Relaxed structures from a DFT study of Ge on Si's site at the quadruple Shockley stacking fault (4,4) on (0001) in SiC (P63mc); 4H polytype

They can include metastable forms, forms that only their symmetry keeps from distorting, and reference structures, such as a clean host or a free molecule. Many lattices were held, and may come from another functional. Learned potentials proposed many of the starting structures, and made any amorphous part.

A periodic cell with the fault and a point defect at one site (144 C, 1 Ge and 143 Si atoms), relaxed in r2SCAN:
288
Lattice="9.2277 -5.3276 0 0 10.6552 0 0 0 30.1986" pbc="T T T"
Si 4.614 -2.664 0.008
Si 7.69 -2.664 0.008
Si 0 -0.001 0.008
Si 3.076 -0.001 0.008
Si 6.152 -0.001 0.008
Si 1.538 2.663 0.008
Si 4.614 2.663 0.008
Si 7.69 2.663 0.008
Si 0 5.327 0.008
Si 3.076 5.327 0.008
Si 6.152 5.327 0.008
Si 1.538 7.991 0.008
C 4.614 -2.665 1.9
C 7.69 -2.665 1.9
C 0 -0.001 1.9
C 3.076 -0.001 1.9
C 6.152 -0.001 1.9
C 1.538 2.663 1.9
C 4.614 2.663 1.9
C 7.69 2.663 1.9
C 0 5.327 1.9
C 3.076 5.327 1.9
C 6.152 5.327 1.9
C 1.538 7.991 1.9
Si 6.152 -3.552 2.525
Si 1.538 -0.889 2.525
Si 4.614 -0.889 2.525
Si 7.69 -0.889 2.525
Si 0 1.775 2.525
Si 3.076 1.775 2.525
Si 6.152 1.775 2.525
Si 1.538 4.439 2.525
Si 4.614 4.439 2.525
Si 7.69 4.439 2.525
Si 0 7.103 2.525
Si 3.076 7.103 2.525
C 6.152 -3.552 4.41
C 1.538 -0.889 4.41
C 4.614 -0.889 4.41
C 7.69 -0.889 4.41
C 0 1.775 4.41
C 3.076 1.775 4.41
C 6.152 1.775 4.41
C 1.538 4.439 4.41
C 4.614 4.439 4.41
C 7.69 4.439 4.41
C 0 7.103 4.41
C 3.076 7.103 4.41
Si 7.69 -4.44 5.042
Si 3.076 -1.776 5.041
Si 6.152 -1.777 5.042
Si 1.538 0.887 5.042
Si 4.614 0.887 5.042
Si 7.69 0.887 5.042
Si 0 3.551 5.041
Si 3.076 3.551 5.042
Si 6.152 3.551 5.041
Si 1.538 6.215 5.042
Si 4.614 6.215 5.042
Si 0 8.879 5.042
C 7.69 -4.44 6.934
C 3.076 -1.776 6.933
C 6.152 -1.776 6.934
C 1.538 0.887 6.934
C 4.614 0.887 6.934
C 7.69 0.887 6.934
C 0.001 3.551 6.933
C 3.076 3.551 6.934
C 6.151 3.551 6.933
C 1.538 6.215 6.934
C 4.614 6.215 6.934
C 0 8.879 6.934
Si 6.152 -3.552 7.559
Si 1.538 -0.888 7.558
Si 4.614 -0.888 7.558
Si 7.691 -0.889 7.558
Si 0 1.775 7.558
Si 3.076 1.775 7.559
Si 6.152 1.775 7.558
Si 1.538 4.439 7.558
Si 4.614 4.439 7.558
Si 7.689 4.439 7.558
Si 0 7.103 7.559
Si 3.076 7.104 7.558
C 6.152 -3.552 9.446
C 1.538 -0.888 9.445
C 4.614 -0.888 9.445
C 7.692 -0.889 9.443
C 0 1.775 9.445
C 3.076 1.776 9.445
C 6.152 1.775 9.445
C 1.539 4.44 9.445
C 4.613 4.439 9.445
C 7.688 4.438 9.443
C 0 7.103 9.446
C 3.076 7.106 9.443
Si 4.614 -2.663 10.072
Si 7.691 -2.665 10.072
Si 3.076 0 10.072
Si 6.155 -0.002 10.069
Si 1.538 2.663 10.072
Si 4.614 2.663 10.072
Si 7.689 2.663 10.072
Si 0.001 5.327 10.072
Si 3.076 5.331 10.069
Si 6.151 5.327 10.072
Si 9.225 5.326 10.069
Si 1.538 7.992 10.072
C 4.615 -2.662 11.96
C 7.692 -2.665 11.96
C 3.076 0.001 11.96
C 6.159 -0.004 11.952
C 1.539 2.663 11.96
C 4.613 2.663 11.961
C 7.689 2.662 11.96
C 0.002 5.327 11.96
C 3.076 5.335 11.952
C 6.15 5.327 11.96
C 9.222 5.324 11.952
C 1.538 7.994 11.96
Si 3.076 -1.774 12.588
Si 6.155 -1.777 12.586
Si 1.529 0.882 12.576
Si 4.624 0.882 12.576
Si 7.693 0.886 12.586
Si 0.002 3.551 12.588
Si 3.076 3.562 12.576
Si 6.151 3.551 12.588
Si 9.225 3.55 12.586
Si 1.539 6.218 12.586
Si 4.614 6.219 12.586
Si 7.688 6.214 12.586
C 3.076 -1.773 14.476
C 6.16 -1.782 14.474
C 1.482 0.855 14.451
C 4.671 0.855 14.451
C 7.7 0.884 14.474
C 9.221 3.545 14.474
C 0.003 3.55 14.476
C 3.076 3.617 14.451
C 6.15 3.55 14.476
C 1.537 6.225 14.474
C 4.616 6.225 14.474
C 7.681 6.212 14.474
Si 6.152 -3.552 15.106
Si 9.214 -3.556 15.105
Si 4.625 -0.898 15.105
Si 7.693 -0.89 15.107
Ge 3.076 1.776 15.108
Si 6.167 1.772 15.105
Si 7.687 4.438 15.107
Si 1.535 4.454 15.105
Si 4.618 4.454 15.105
Si 0 7.103 15.106
Si 3.076 7.107 15.107
Si 1.528 9.757 15.105
C 6.153 -3.551 17
C 1.538 -0.887 17
C 4.615 -0.887 17
C 7.691 -0.888 17
C 0.001 1.775 17
C 6.152 1.775 17
C 1.54 4.44 17
C 4.614 4.44 17
C 7.69 4.439 17
C 0.001 7.104 17
C 3.077 7.104 17
C 3.077 1.776 17.071
Si 7.69 -4.44 17.626
Si 3.077 -1.775 17.625
Si 6.154 -1.776 17.626
Si 1.532 0.884 17.641
Si 4.621 0.884 17.641
Si 7.691 0.887 17.626
Si 0.002 3.551 17.625
Si 3.077 3.559 17.641
Si 6.152 3.551 17.625
Si 1.539 6.217 17.626
Si 4.614 6.217 17.626
Si 0 8.879 17.626
C 7.69 -4.44 19.514
C 3.077 -1.775 19.513
C 6.153 -1.776 19.514
C 1.534 0.886 19.524
C 4.619 0.886 19.524
C 7.691 0.887 19.514
C 0.001 3.552 19.513
C 3.077 3.557 19.524
C 6.152 3.552 19.513
C 1.539 6.216 19.514
C 4.614 6.216 19.513
C 0 8.879 19.514
Si 4.615 -2.663 20.14
Si 7.691 -2.664 20.14
Si 3.077 -0.001 20.144
Si 6.155 -0.002 20.146
Si 1.538 2.664 20.145
Si 4.615 2.664 20.145
Si 7.69 2.663 20.141
Si 0.001 5.328 20.141
Si 3.077 5.331 20.146
Si 6.152 5.328 20.14
Si 9.225 5.326 20.146
Si 1.539 7.992 20.14
C 4.615 -2.663 22.028
C 7.691 -2.664 22.028
C 3.077 0 22.031
C 6.154 -0.001 22.032
C 1.538 2.664 22.031
C 4.615 2.664 22.031
C 7.69 2.664 22.028
C 0.001 5.328 22.028
C 3.077 5.33 22.032
C 6.152 5.328 22.028
C 9.227 5.327 22.032
C 1.539 7.992 22.028
Si 6.152 -3.552 22.654
Si 1.538 -0.888 22.656
Si 4.615 -0.888 22.656
Si 7.692 -0.889 22.656
Si 0 1.776 22.656
Si 3.077 1.776 22.656
Si 6.153 1.776 22.656
Si 1.539 4.44 22.656
Si 4.614 4.44 22.656
Si 7.689 4.439 22.656
Si 0.001 7.104 22.654
Si 3.077 7.105 22.656
C 6.152 -3.552 24.541
C 1.538 -0.888 24.542
C 4.614 -0.888 24.542
C 7.691 -0.888 24.542
C 0 1.776 24.542
C 3.076 1.776 24.542
C 6.152 1.776 24.542
C 1.538 4.44 24.542
C 4.614 4.44 24.542
C 7.689 4.439 24.542
C 0 7.103 24.541
C 3.076 7.104 24.542
Si 7.69 -4.44 25.173
Si 3.076 -1.776 25.173
Si 6.152 -1.776 25.173
Si 1.538 0.888 25.173
Si 4.614 0.888 25.173
Si 7.69 0.888 25.173
Si 0.001 3.552 25.173
Si 3.076 3.552 25.173
Si 6.152 3.552 25.173
Si 1.538 6.216 25.173
Si 4.614 6.216 25.173
Si 0 8.879 25.173
C 7.69 -4.44 27.065
C 3.076 -1.776 27.065
C 6.152 -1.776 27.065
C 1.538 0.888 27.065
C 4.614 0.888 27.065
C 7.69 0.888 27.065
C 0 3.551 27.065
C 3.076 3.552 27.065
C 6.152 3.551 27.065
C 1.538 6.215 27.065
C 4.614 6.215 27.065
C 0 8.879 27.065
Si 6.152 -3.552 27.69
Si 1.538 -0.888 27.69
Si 4.614 -0.888 27.69
Si 7.69 -0.888 27.69
Si 0 1.776 27.689
Si 3.076 1.776 27.69
Si 6.152 1.775 27.69
Si 1.538 4.439 27.69
Si 4.614 4.439 27.69
Si 7.69 4.439 27.69
Si 0 7.103 27.69
Si 3.076 7.103 27.689
C 6.152 -3.552 29.575
C 1.538 -0.889 29.575
C 4.614 -0.889 29.575
C 7.69 -0.889 29.575
C 0 1.775 29.575
C 3.076 1.775 29.575
C 6.152 1.775 29.575
C 1.538 4.439 29.575
C 4.614 4.439 29.575
C 7.69 4.439 29.575
C 0 7.103 29.575
C 3.076 7.103 29.575

A periodic cell with the fault and a point defect at one site (144 C, 1 Ge and 143 Si atoms), relaxed in r2SCAN:
288
Lattice="9.2277 -5.3276 0 0 10.6552 0 0 0 30.1986" pbc="T T T"
Si 4.614 -2.664 0.009
Si 7.69 -2.664 0.009
Si 0 0 0.009
Si 3.076 0 0.009
Si 6.152 0 0.009
Si 1.538 2.664 0.009
Si 4.614 2.664 0.009
Si 7.69 2.664 0.009
Si 0 5.328 0.009
Si 3.076 5.328 0.009
Si 6.152 5.328 0.009
Si 1.538 7.991 0.009
C 4.614 -2.664 1.901
C 7.69 -2.664 1.901
C 0 0 1.901
C 3.076 0 1.901
C 6.152 0 1.901
C 1.538 2.664 1.901
C 4.614 2.664 1.901
C 7.69 2.664 1.901
C 0 5.328 1.901
C 3.076 5.328 1.901
C 6.152 5.328 1.901
C 1.538 7.991 1.901
Si 6.152 -3.552 2.525
Si 1.538 -0.888 2.525
Si 4.614 -0.888 2.525
Si 7.69 -0.888 2.525
Si 0 1.776 2.525
Si 3.076 1.776 2.525
Si 6.152 1.776 2.525
Si 1.538 4.44 2.525
Si 4.614 4.44 2.525
Si 7.69 4.44 2.525
Si 0 7.103 2.525
Si 3.076 7.103 2.525
C 6.152 -3.552 4.411
C 1.538 -0.888 4.411
C 4.614 -0.888 4.411
C 7.69 -0.888 4.411
C 0 1.776 4.411
C 3.076 1.776 4.411
C 6.152 1.776 4.411
C 1.538 4.439 4.411
C 4.614 4.439 4.411
C 7.69 4.439 4.411
C 0 7.103 4.411
C 3.076 7.103 4.411
Si 7.69 -4.44 5.042
Si 3.076 -1.776 5.042
Si 6.152 -1.776 5.042
Si 1.538 0.888 5.042
Si 4.614 0.888 5.042
Si 7.69 0.888 5.042
Si 0 3.551 5.042
Si 3.076 3.551 5.042
Si 6.152 3.552 5.042
Si 1.538 6.215 5.042
Si 4.614 6.215 5.042
Si 0 8.879 5.042
C 7.69 -4.44 6.934
C 3.076 -1.776 6.934
C 6.152 -1.776 6.934
C 1.538 0.887 6.934
C 4.614 0.887 6.934
C 7.69 0.887 6.934
C 0 3.551 6.934
C 3.076 3.551 6.934
C 6.152 3.551 6.934
C 1.538 6.215 6.934
C 4.614 6.215 6.934
C 0 8.879 6.934
Si 6.152 -3.552 7.558
Si 1.538 -0.888 7.559
Si 4.614 -0.888 7.559
Si 7.69 -0.888 7.559
Si 0 1.775 7.559
Si 3.076 1.775 7.559
Si 6.152 1.775 7.559
Si 1.538 4.439 7.559
Si 4.614 4.439 7.558
Si 7.69 4.439 7.559
Si 0 7.103 7.558
Si 3.076 7.103 7.558
C 1.538 -0.889 9.445
C 4.614 -0.889 9.445
C 7.69 -0.889 9.445
C 0 1.775 9.445
C 3.076 1.775 9.445
C 6.152 1.775 9.445
C 1.538 4.439 9.445
C 4.614 4.439 9.445
C 7.69 4.439 9.445
C 0 7.103 9.444
C 3.076 7.103 9.445
C 6.152 7.102 9.444
Si 4.614 -2.665 10.071
Si 7.689 -2.665 10.071
Si 0 -0.001 10.073
Si 3.076 -0.001 10.073
Si 6.152 -0.001 10.071
Si 1.538 2.663 10.073
Si 4.614 2.663 10.071
Si 7.689 2.663 10.071
Si 0 5.327 10.071
Si 3.076 5.327 10.071
Si 6.151 5.326 10.071
Si 1.538 7.99 10.071
C 4.615 -2.666 11.957
C 7.69 -2.665 11.958
C 0.001 -0.001 11.961
C 3.076 -0.001 11.961
C 6.153 -0.002 11.958
C 1.538 2.662 11.961
C 4.614 2.662 11.958
C 7.689 2.662 11.958
C 0 5.328 11.958
C 3.076 5.327 11.957
C 6.151 5.325 11.958
C 1.538 7.99 11.958
Si 6.152 -1.777 12.585
Si 1.538 0.887 12.59
Si 4.616 0.886 12.583
Si 7.69 0.887 12.584
Si 9.227 3.549 12.584
Si 0 3.553 12.583
Si 3.077 3.552 12.583
Si 6.152 3.55 12.585
Si 1.538 6.215 12.585
Si 4.614 6.214 12.584
Si 7.688 6.214 12.583
Si 3.078 8.877 12.584
C 6.153 -1.778 14.473
C 1.539 0.886 14.483
C 4.618 0.885 14.468
C 7.69 0.886 14.471
C 6.153 3.55 14.473
C 9.226 3.547 14.468
C 0 3.554 14.468
C 3.078 3.554 14.468
C 1.539 6.214 14.473
C 4.615 6.214 14.471
C 7.687 6.213 14.468
C 3.079 8.875 14.468
Si 9.219 -3.548 15.096
Si 4.614 -0.889 15.103
Si 7.689 -0.888 15.104
Si 3.086 1.78 15.095
Si 6.155 1.774 15.104
Si 1.539 4.438 15.103
Si 4.616 4.44 15.104
Si 7.691 4.438 15.102
Si 0 7.1 15.104
Si 3.078 7.1 15.104
Si 6.151 7.102 15.104
Si 1.539 9.755 15.096
C 9.174 -3.522 16.977
C 4.613 -0.888 16.997
C 7.684 -0.883 16.998
C 3.132 1.806 16.977
C 6.162 1.776 16.998
C 9.226 1.765 16.998
C 1.539 4.436 16.997
C 4.621 4.444 16.998
C 7.693 4.439 16.997
C 3.08 7.093 16.998
C 6.144 7.104 16.998
C 1.539 9.703 16.977
Si 6.151 -1.776 17.623
Si 9.22 -1.767 17.623
Ge 1.54 0.887 17.632
Si 4.629 0.889 17.623
Si 7.691 0.886 17.624
Si 9.224 3.537 17.623
Si 3.086 3.561 17.623
Si 6.155 3.551 17.623
Si 1.539 6.212 17.623
Si 4.615 6.214 17.624
Si 7.677 6.216 17.623
Si 3.082 8.864 17.623
C 3.077 -1.777 19.512
C 6.153 -1.778 19.511
C 4.615 0.886 19.512
C 7.691 0.886 19.512
C 0.002 3.55 19.512
C 3.076 3.55 19.512
C 6.153 3.55 19.511
C 1.539 6.214 19.511
C 4.615 6.214 19.512
C 7.691 6.213 19.512
C 0.001 8.878 19.512
C 1.539 0.886 19.587
Si 4.616 -2.666 20.14
Si 7.691 -2.665 20.139
Si 6.153 -0.002 20.14
Si 4.615 2.662 20.14
Si 7.69 2.662 20.14
Si 0.001 5.327 20.14
Si 3.077 5.327 20.14
Si 6.153 5.326 20.14
Si 1.539 7.99 20.139
Si 3.084 -0.005 20.156
Si 1.539 2.67 20.156
Si 9.223 5.322 20.156
C 4.616 -2.665 22.028
C 7.691 -2.665 22.028
C 3.082 -0.004 22.039
C 6.153 -0.002 22.028
C 1.539 2.668 22.039
C 4.614 2.662 22.028
C 7.69 2.662 22.028
C 0.001 5.327 22.028
C 3.077 5.327 22.028
C 6.153 5.326 22.028
C 9.224 5.323 22.039
C 1.539 7.99 22.028
Si 4.618 -0.891 22.66
Si 7.692 -0.889 22.654
Si 0 1.775 22.658
Si 3.078 1.775 22.658
Si 6.152 1.774 22.654
Si 1.539 4.442 22.66
Si 4.614 4.438 22.655
Si 7.688 4.437 22.66
Si 0.001 7.103 22.655
Si 3.077 7.103 22.655
Si 6.153 7.102 22.654
Si 1.539 9.765 22.658
C 6.153 -3.553 24.542
C 1.539 -0.889 24.544
C 4.616 -0.89 24.545
C 7.691 -0.889 24.541
C 0 1.775 24.544
C 3.077 1.775 24.544
C 6.152 1.775 24.541
C 1.539 4.441 24.545
C 4.614 4.439 24.542
C 7.689 4.438 24.545
C 0.001 7.103 24.542
C 3.077 7.103 24.542
Si 7.69 -4.441 25.174
Si 3.077 -1.777 25.174
Si 6.154 -1.777 25.174
Si 1.539 0.887 25.174
Si 4.615 0.887 25.174
Si 7.691 0.887 25.173
Si 0.001 3.552 25.174
Si 3.077 3.551 25.174
Si 6.152 3.55 25.174
Si 1.539 6.216 25.174
Si 4.615 6.215 25.173
Si 0 8.878 25.174
C 7.69 -4.44 27.066
C 3.077 -1.776 27.066
C 6.153 -1.777 27.066
C 1.539 0.888 27.066
C 4.615 0.887 27.066
C 7.69 0.888 27.065
C 0.001 3.552 27.066
C 3.077 3.552 27.066
C 6.152 3.551 27.066
C 1.539 6.216 27.066
C 4.614 6.215 27.066
C 0 8.879 27.066
Si 6.152 -3.552 27.69
Si 1.538 -0.889 27.69
Si 4.615 -0.889 27.69
Si 7.69 -0.888 27.69
Si 0 1.776 27.69
Si 3.077 1.776 27.69
Si 6.152 1.775 27.69
Si 1.539 4.44 27.69
Si 4.614 4.439 27.69
Si 7.69 4.439 27.69
Si 0.001 7.103 27.69
Si 3.077 7.103 27.69
C 6.152 -3.552 29.576
C 1.538 -0.888 29.576
C 4.614 -0.888 29.576
C 7.69 -0.888 29.576
C 0 1.776 29.576
C 3.076 1.776 29.576
C 6.152 1.776 29.576
C 1.538 4.44 29.576
C 4.614 4.44 29.576
C 7.69 4.44 29.576
C 0 7.103 29.576
C 3.076 7.103 29.576

A periodic cell with the fault and a point defect at one site (144 C, 1 Ge and 143 Si atoms), relaxed in r2SCAN:
288
Lattice="9.2277 -5.3276 0 0 10.6552 0 0 0 30.1986" pbc="T T T"
Si 4.614 -2.664 0.007
Si 7.69 -2.664 0.007
Si 0 0 0.007
Si 3.076 0 0.007
Si 6.152 0 0.007
Si 1.538 2.664 0.007
Si 4.614 2.664 0.007
Si 7.69 2.664 0.007
Si 0 5.327 0.007
Si 3.076 5.327 0.007
Si 6.152 5.327 0.007
Si 1.538 7.991 0.007
C 4.614 -2.664 1.899
C 7.69 -2.664 1.899
C 0 0 1.899
C 3.076 0 1.899
C 6.152 0 1.899
C 1.538 2.663 1.899
C 4.614 2.663 1.899
C 7.689 2.663 1.899
C 0 5.327 1.899
C 3.076 5.327 1.899
C 6.152 5.327 1.899
C 1.538 7.991 1.899
Si 6.152 -3.552 2.523
Si 1.538 -0.888 2.524
Si 4.614 -0.888 2.524
Si 7.69 -0.888 2.523
Si 0 1.775 2.524
Si 3.076 1.775 2.524
Si 6.152 1.775 2.523
Si 1.538 4.439 2.524
Si 4.613 4.439 2.523
Si 7.689 4.439 2.524
Si 0 7.103 2.523
Si 3.076 7.103 2.523
C 6.152 -3.553 4.409
C 1.538 -0.888 4.409
C 4.614 -0.889 4.41
C 7.69 -0.888 4.409
C 0 1.775 4.409
C 3.076 1.775 4.409
C 6.151 1.775 4.409
C 1.538 4.44 4.41
C 4.613 4.439 4.409
C 7.689 4.439 4.41
C -0.001 7.103 4.409
C 3.076 7.103 4.409
Si 7.689 -4.44 5.041
Si 3.076 -1.776 5.041
Si 6.152 -1.777 5.04
Si 1.538 0.887 5.041
Si 4.614 0.887 5.041
Si 7.689 0.888 5.041
Si 0 3.551 5.041
Si 3.076 3.551 5.041
Si 6.151 3.551 5.04
Si 1.538 6.216 5.04
Si 4.614 6.215 5.041
Si 0 8.879 5.041
C 3.076 -1.776 6.933
C 6.154 -1.778 6.931
C 1.538 0.888 6.933
C 4.614 0.887 6.933
C 7.69 0.887 6.934
C 6.149 3.55 6.931
C 0 3.551 6.933
C 3.075 3.551 6.933
C 1.538 6.218 6.931
C 4.614 6.215 6.934
C 7.69 6.214 6.933
C -0.001 8.879 6.933
Si 6.152 -3.553 7.558
Si 1.538 -0.888 7.558
Si 4.617 -0.89 7.554
Si 7.691 -0.889 7.558
Si 0 1.775 7.558
Si 3.076 1.775 7.558
Si 6.151 1.775 7.558
Si 1.538 4.443 7.554
Si 4.613 4.439 7.558
Si 7.686 4.437 7.554
Si 0 7.104 7.558
Si 3.076 7.104 7.558
C 1.538 -0.888 9.446
C 4.62 -0.892 9.438
C 7.692 -0.889 9.445
C 0.001 1.775 9.446
C 3.075 1.775 9.446
C 6.15 1.774 9.445
C 1.538 4.447 9.438
C 4.612 4.439 9.445
C 7.683 4.435 9.438
C -0.001 7.105 9.445
C 3.076 7.105 9.445
C 6.153 7.102 9.445
Si 4.616 -2.666 10.072
Si 7.691 -2.665 10.074
Si 3.086 -0.006 10.062
Si 6.154 -0.002 10.072
Si 1.538 2.675 10.062
Si 4.613 2.663 10.074
Si 7.687 2.662 10.072
Si 0 5.33 10.072
Si 3.076 5.33 10.072
Si 6.149 5.326 10.072
Si 9.218 5.321 10.062
Si 1.538 7.992 10.073
C 3.133 -0.033 11.938
C 1.538 2.729 11.938
C 9.171 5.294 11.938
C 7.692 -2.666 11.962
C 6.161 -0.004 11.961
C 9.226 0.009 11.961
C 4.612 2.662 11.962
C 7.682 2.657 11.961
C 3.078 5.337 11.961
C 6.143 5.324 11.961
C 1.538 7.994 11.962
C 4.621 7.985 11.961
Si 6.154 -1.778 12.589
Si 9.223 -1.762 12.587
Ge 1.538 0.888 12.587
Si 4.629 0.885 12.587
Si 7.69 0.887 12.588
Si 6.149 3.55 12.589
Si 9.218 3.54 12.587
Si 3.081 3.566 12.587
Si 1.538 6.218 12.589
Si 4.614 6.215 12.588
Si 7.675 6.212 12.587
Si 3.086 8.867 12.587
C 7.69 -4.44 14.476
C 3.076 -1.776 14.476
C 6.152 -1.776 14.477
C 1.538 0.888 14.545
C 4.613 0.888 14.476
C 7.69 0.888 14.476
C 0 3.551 14.476
C 3.076 3.551 14.476
C 6.152 3.551 14.477
C 1.538 6.215 14.477
C 4.614 6.215 14.476
C 0 8.879 14.476
Si 6.151 -3.552 15.108
Si 9.222 -3.549 15.123
Si 4.614 -0.888 15.109
Si 7.69 -0.888 15.109
Si 3.082 1.779 15.123
Si 6.152 1.775 15.108
Si 1.538 4.439 15.109
Si 4.614 4.44 15.108
Si 7.69 4.439 15.109
Si 0 7.103 15.108
Si 3.076 7.103 15.109
Si 1.538 9.76 15.123
C 6.151 -3.552 17.001
C 9.223 -3.549 17.011
C 4.613 -0.888 17.002
C 7.689 -0.888 17.001
C 3.08 1.778 17.011
C 6.152 1.776 17.001
C 1.538 4.439 17.002
C 4.614 4.44 17.001
C 7.69 4.44 17.002
C 0 7.103 17.001
C 3.076 7.103 17.002
C 1.538 9.762 17.011
Si 6.152 -1.776 17.627
Si 9.227 -1.774 17.63
Si 1.538 0.888 17.629
Si 4.616 0.888 17.63
Si 7.69 0.888 17.627
Si 3.077 3.553 17.631
Si 6.152 3.552 17.627
Si 1.538 6.215 17.627
Si 4.614 6.215 17.627
Si 7.688 6.215 17.63
Si -0.001 8.877 17.63
Si 3.077 8.877 17.63
C 3.077 -1.777 19.516
C 6.152 -1.776 19.514
C 1.538 0.888 19.516
C 4.615 0.887 19.516
C 7.69 0.888 19.514
C 0 3.553 19.516
C 3.076 3.553 19.516
C 6.152 3.551 19.514
C 9.227 3.551 19.516
C 1.538 6.216 19.514
C 4.614 6.215 19.514
C 7.689 6.215 19.516
Si 4.615 -2.664 20.141
Si 7.69 -2.664 20.141
Si 0 0 20.142
Si 3.076 0 20.142
Si 6.153 -0.001 20.142
Si 1.538 2.664 20.142
Si 4.614 2.664 20.142
Si 7.689 2.663 20.142
Si 0 5.328 20.142
Si 3.076 5.328 20.142
Si 6.151 5.327 20.142
Si 1.538 7.991 20.141
C 4.614 -2.664 22.028
C 7.69 -2.664 22.028
C 0 0 22.029
C 3.076 0 22.029
C 6.152 0 22.028
C 1.538 2.664 22.029
C 4.614 2.664 22.028
C 7.689 2.663 22.028
C 0 5.328 22.028
C 3.076 5.328 22.028
C 6.151 5.327 22.028
C 1.538 7.991 22.028
Si 6.152 -3.552 22.654
Si 1.538 -0.888 22.654
Si 4.614 -0.888 22.654
Si 7.69 -0.888 22.654
Si 0 1.776 22.654
Si 3.076 1.776 22.654
Si 6.152 1.776 22.654
Si 1.538 4.44 22.654
Si 4.614 4.44 22.654
Si 7.69 4.439 22.654
Si 0 7.104 22.654
Si 3.076 7.104 22.654
C 6.152 -3.552 24.541
C 1.538 -0.888 24.541
C 4.614 -0.888 24.541
C 7.69 -0.888 24.541
C 0 1.776 24.541
C 3.076 1.776 24.541
C 6.152 1.776 24.541
C 1.538 4.44 24.541
C 4.614 4.44 24.541
C 7.69 4.44 24.541
C 0 7.104 24.541
C 3.076 7.104 24.541
Si 7.69 -4.44 25.172
Si 3.076 -1.776 25.172
Si 6.152 -1.776 25.172
Si 1.538 0.888 25.172
Si 4.614 0.888 25.172
Si 7.69 0.888 25.172
Si 0 3.552 25.172
Si 3.076 3.552 25.172
Si 6.152 3.552 25.172
Si 1.538 6.216 25.172
Si 4.614 6.216 25.172
Si 0 8.879 25.172
C 7.69 -4.44 27.064
C 3.076 -1.776 27.064
C 6.152 -1.776 27.064
C 1.538 0.888 27.064
C 4.614 0.888 27.064
C 7.69 0.888 27.064
C 0 3.552 27.064
C 3.076 3.552 27.064
C 6.152 3.552 27.064
C 1.538 6.215 27.064
C 4.614 6.215 27.064
C 0 8.879 27.064
Si 6.152 -3.552 27.688
Si 1.538 -0.888 27.688
Si 4.614 -0.888 27.688
Si 7.69 -0.888 27.688
Si 0 1.776 27.688
Si 3.076 1.776 27.688
Si 6.152 1.776 27.688
Si 1.538 4.44 27.688
Si 4.614 4.44 27.688
Si 7.69 4.44 27.688
Si 0 7.103 27.688
Si 3.076 7.103 27.688
C 6.152 -3.552 29.574
C 1.538 -0.888 29.574
C 4.614 -0.888 29.574
C 7.69 -0.888 29.574
C 0 1.776 29.574
C 3.076 1.776 29.574
C 6.152 1.776 29.574
C 1.538 4.439 29.574
C 4.614 4.439 29.574
C 7.69 4.439 29.574
C 0 7.103 29.574
C 3.076 7.103 29.574
